Relaxed structures from a DFT study of CH2C(O)CHC adsorbed on Mo(110)

They can include metastable forms and reference structures, such as a clean host or a free molecule. Learned potentials proposed many of the starting structures, and made any amorphous part.

A slab (C4H3Mo64O), relaxed in rev-vdW-DF2 with the first 32 atoms held:
72
Lattice="10.9074 0 0 -3.6358 10.2836 0 0 0 22.5" pbc="T T F"
Mo 0 0 6
Mo 2.727 0 6
Mo 5.454 0 6
Mo 8.181 0 6
Mo -0.909 2.571 6
Mo 1.818 2.571 6
Mo 4.545 2.571 6
Mo 7.272 2.571 6
Mo -1.818 5.142 6
Mo 0.909 5.142 6
Mo 3.636 5.142 6
Mo 6.363 5.142 6
Mo -2.727 7.713 6
Mo 0 7.713 6
Mo 2.727 7.713 6
Mo 5.454 7.713 6
Mo 0.909 1.285 8.226
Mo 3.636 1.285 8.226
Mo 6.363 1.285 8.226
Mo 9.089 1.285 8.226
Mo 0 3.856 8.226
Mo 2.727 3.856 8.226
Mo 5.454 3.856 8.226
Mo 8.181 3.856 8.226
Mo -0.909 6.427 8.226
Mo 1.818 6.427 8.226
Mo 4.545 6.427 8.226
Mo 7.272 6.427 8.226
Mo -1.818 8.998 8.226
Mo 0.909 8.998 8.226
Mo 3.636 8.998 8.226
Mo 6.363 8.998 8.226
Mo 8.191 0.028 10.428
Mo 7.294 2.595 10.439
Mo -0.006 7.678 10.434
Mo 8.176 7.709 10.442
Mo -3.629 10.282 10.449
Mo 5.462 0 10.49
Mo -0.898 2.571 10.461
Mo 1.832 2.563 10.465
Mo 4.554 2.564 10.478
Mo 0.911 5.119 10.454
Mo 3.63 5.143 10.47
Mo 6.343 5.148 10.469
Mo 9.083 5.135 10.465
Mo 2.713 7.715 10.514
Mo 5.442 7.713 10.464
Mo -0.908 10.282 10.459
Mo 0.927 1.279 12.604
Mo 6.367 1.278 12.63
Mo 9.125 1.306 12.574
Mo 8.179 3.822 12.589
Mo 0.021 3.858 12.593
Mo 2.745 3.86 12.619
Mo 5.444 3.864 12.597
Mo -0.962 6.383 12.571
Mo 1.843 6.387 12.635
Mo 7.275 6.42 12.6
Mo -1.834 8.977 12.585
Mo 6.376 8.998 12.589
Mo 3.624 1.288 12.73
Mo 4.588 6.43 12.688
Mo 0.74 8.925 12.666
Mo 3.775 9.007 12.7
C 5.006 0.275 13.928
O 1.652 7.869 14.255
C 2.542 10.053 14.626
C 2.738 8.609 14.653
C 4 7.933 14.774
H 3.92 6.842 14.972
H 6.75 0.362 15.354
H 4.788 8.412 15.359

A slab (C4H3Mo64O), relaxed in rev-vdW-DF2 with the first 32 atoms held:
72
Lattice="10.9074 0 0 -3.6358 10.2836 0 0 0 22.5" pbc="T T F"
Mo 0 0 6
Mo 2.727 0 6
Mo 5.454 0 6
Mo 8.181 0 6
Mo -0.909 2.571 6
Mo 1.818 2.571 6
Mo 4.545 2.571 6
Mo 7.272 2.571 6
Mo -1.818 5.142 6
Mo 0.909 5.142 6
Mo 3.636 5.142 6
Mo 6.363 5.142 6
Mo -2.727 7.713 6
Mo 0 7.713 6
Mo 2.727 7.713 6
Mo 5.454 7.713 6
Mo 0.909 1.285 8.226
Mo 3.636 1.285 8.226
Mo 6.363 1.285 8.226
Mo 9.089 1.285 8.226
Mo 0 3.856 8.226
Mo 2.727 3.856 8.226
Mo 5.454 3.856 8.226
Mo 8.181 3.856 8.226
Mo -0.909 6.427 8.226
Mo 1.818 6.427 8.226
Mo 4.545 6.427 8.226
Mo 7.272 6.427 8.226
Mo -1.818 8.998 8.226
Mo 0.909 8.998 8.226
Mo 3.636 8.998 8.226
Mo 6.363 8.998 8.226
Mo 1.828 2.595 10.436
Mo 4.546 2.576 10.447
Mo 0.921 5.16 10.446
Mo 5.447 7.677 10.427
Mo 4.53 10.239 10.437
Mo 2.708 0.012 10.471
Mo 5.442 0.001 10.458
Mo 10.006 2.547 10.483
Mo 7.287 2.562 10.469
Mo -1.797 5.123 10.493
Mo 3.647 5.141 10.464
Mo 6.383 5.135 10.458
Mo -0.014 7.72 10.465
Mo 2.717 7.707 10.467
Mo 8.168 7.712 10.478
Mo 7.249 10.276 10.473
Mo 8.988 1.214 12.646
Mo 3.625 1.3 12.609
Mo 6.295 1.279 12.582
Mo 5.503 3.844 12.599
Mo 2.759 3.867 12.587
Mo 4.584 6.442 12.591
Mo 7.297 6.435 12.61
Mo -0.919 6.47 12.62
Mo 1.827 6.459 12.573
Mo -1.763 8.959 12.636
Mo 0.892 9.017 12.613
Mo 3.654 8.984 12.57
Mo 0.955 1.308 12.672
Mo 8.157 3.848 12.663
Mo 0.123 3.913 12.688
Mo 6.393 9.031 12.716
C 10.488 0.246 13.998
O 9.104 2.623 14.208
C -0.5 2.612 14.697
C 0.118 1.303 14.805
C 0.046 3.877 15.025
H -0.652 4.648 15.361
H 1.025 3.888 15.507
H 0.87 1.15 15.586

A slab (C4H3Mo64O), relaxed in rev-vdW-DF2 with the first 32 atoms held:
72
Lattice="10.9074 0 0 -3.6358 10.2836 0 0 0 22.5" pbc="T T F"
Mo 0 0 6
Mo 2.727 0 6
Mo 5.454 0 6
Mo 8.181 0 6
Mo -0.909 2.571 6
Mo 1.818 2.571 6
Mo 4.545 2.571 6
Mo 7.272 2.571 6
Mo -1.818 5.142 6
Mo 0.909 5.142 6
Mo 3.636 5.142 6
Mo 6.363 5.142 6
Mo -2.727 7.713 6
Mo 0 7.713 6
Mo 2.727 7.713 6
Mo 5.454 7.713 6
Mo 0.909 1.285 8.226
Mo 3.636 1.285 8.226
Mo 6.363 1.285 8.226
Mo 9.089 1.285 8.226
Mo 0 3.856 8.226
Mo 2.727 3.856 8.226
Mo 5.454 3.856 8.226
Mo 8.181 3.856 8.226
Mo -0.909 6.427 8.226
Mo 1.818 6.427 8.226
Mo 4.545 6.427 8.226
Mo 7.272 6.427 8.226
Mo -1.818 8.998 8.226
Mo 0.909 8.998 8.226
Mo 3.636 8.998 8.226
Mo 6.363 8.998 8.226
Mo 7.287 2.604 10.437
Mo 0.92 5.131 10.448
Mo -0.016 7.67 10.412
Mo -0.916 10.251 10.439
Mo 1.814 10.274 10.436
Mo 8.167 0.012 10.473
Mo 10.899 0.007 10.469
Mo -0.9 2.569 10.463
Mo 1.829 2.558 10.48
Mo 4.57 2.586 10.488
Mo -1.814 5.139 10.466
Mo 3.645 5.132 10.485
Mo 6.371 5.158 10.463
Mo 2.719 7.716 10.472
Mo 5.437 7.727 10.484
Mo 8.17 7.712 10.472
Mo 3.581 1.173 12.596
Mo 6.43 1.31 12.623
Mo 9.12 1.292 12.615
Mo 0.054 3.857 12.595
Mo 8.15 3.874 12.592
Mo -0.896 6.428 12.589
Mo 1.845 6.428 12.607
Mo 7.269 6.407 12.606
Mo 4.545 6.484 12.595
Mo -1.822 8.951 12.562
Mo 6.332 9.035 12.612
Mo 0.917 1.331 12.659
Mo 5.481 3.818 12.7
Mo 2.718 3.943 12.658
Mo 0.913 8.96 12.652
Mo 3.618 9.027 12.693
C 5.245 0.082 13.953
O 4.022 3.44 14.345
C 3.971 2.092 14.623
C 5.255 1.331 14.66
C 2.703 1.452 14.774
H 1.847 2.109 14.995
H 2.706 0.487 15.284
H 6.009 1.609 15.411

A slab (C4H3Mo64O), relaxed in rev-vdW-DF2 with the first 32 atoms held:
72
Lattice="10.9074 0 0 -3.6358 10.2836 0 0 0 22.5" pbc="T T F"
Mo 0 0 6
Mo 2.727 0 6
Mo 5.454 0 6
Mo 8.181 0 6
Mo -0.909 2.571 6
Mo 1.818 2.571 6
Mo 4.545 2.571 6
Mo 7.272 2.571 6
Mo -1.818 5.142 6
Mo 0.909 5.142 6
Mo 3.636 5.142 6
Mo 6.363 5.142 6
Mo -2.727 7.713 6
Mo 0 7.713 6
Mo 2.727 7.713 6
Mo 5.454 7.713 6
Mo 0.909 1.285 8.226
Mo 3.636 1.285 8.226
Mo 6.363 1.285 8.226
Mo 9.089 1.285 8.226
Mo 0 3.856 8.226
Mo 2.727 3.856 8.226
Mo 5.454 3.856 8.226
Mo 8.181 3.856 8.226
Mo -0.909 6.427 8.226
Mo 1.818 6.427 8.226
Mo 4.545 6.427 8.226
Mo 7.272 6.427 8.226
Mo -1.818 8.998 8.226
Mo 0.909 8.998 8.226
Mo 3.636 8.998 8.226
Mo 6.363 8.998 8.226
Mo 2.73 0.021 10.444
Mo 7.255 2.534 10.423
Mo 6.358 5.106 10.443
Mo 9.073 5.126 10.445
Mo 2.728 7.714 10.449
Mo 0.002 7.754 10.434
Mo 5.462 0.001 10.466
Mo 1.801 2.582 10.472
Mo 4.536 2.572 10.469
Mo 9.986 2.57 10.481
Mo 3.627 5.142 10.458
Mo 0.889 5.152 10.474
Mo -2.716 7.704 10.479
Mo 5.469 7.702 10.473
Mo -3.614 10.27 10.486
Mo 4.564 10.275 10.468
Mo 0.899 1.307 12.605
Mo 3.644 1.326 12.577
Mo 6.386 1.302 12.594
Mo 9.097 1.284 12.607
Mo 2.691 3.872 12.613
Mo 5.472 3.857 12.584
Mo -0.89 6.44 12.625
Mo 1.819 6.425 12.603
Mo 4.494 6.415 12.584
Mo 0.933 9.01 12.576
Mo 3.641 8.98 12.604
Mo 0.013 3.834 12.661
Mo 8.191 3.883 12.694
Mo 7.229 6.41 12.655
Mo -1.738 9.029 12.733
Mo 6.31 8.95 12.655
C 8.879 5.226 14.023
C 7.143 7.557 14.58
C -2.289 7.574 14.683
C -1.522 6.33 14.793
H 6.745 8.583 14.813
O -1.705 8.771 14.761
H 6.623 6.828 15.218
H -0.703 6.264 15.517
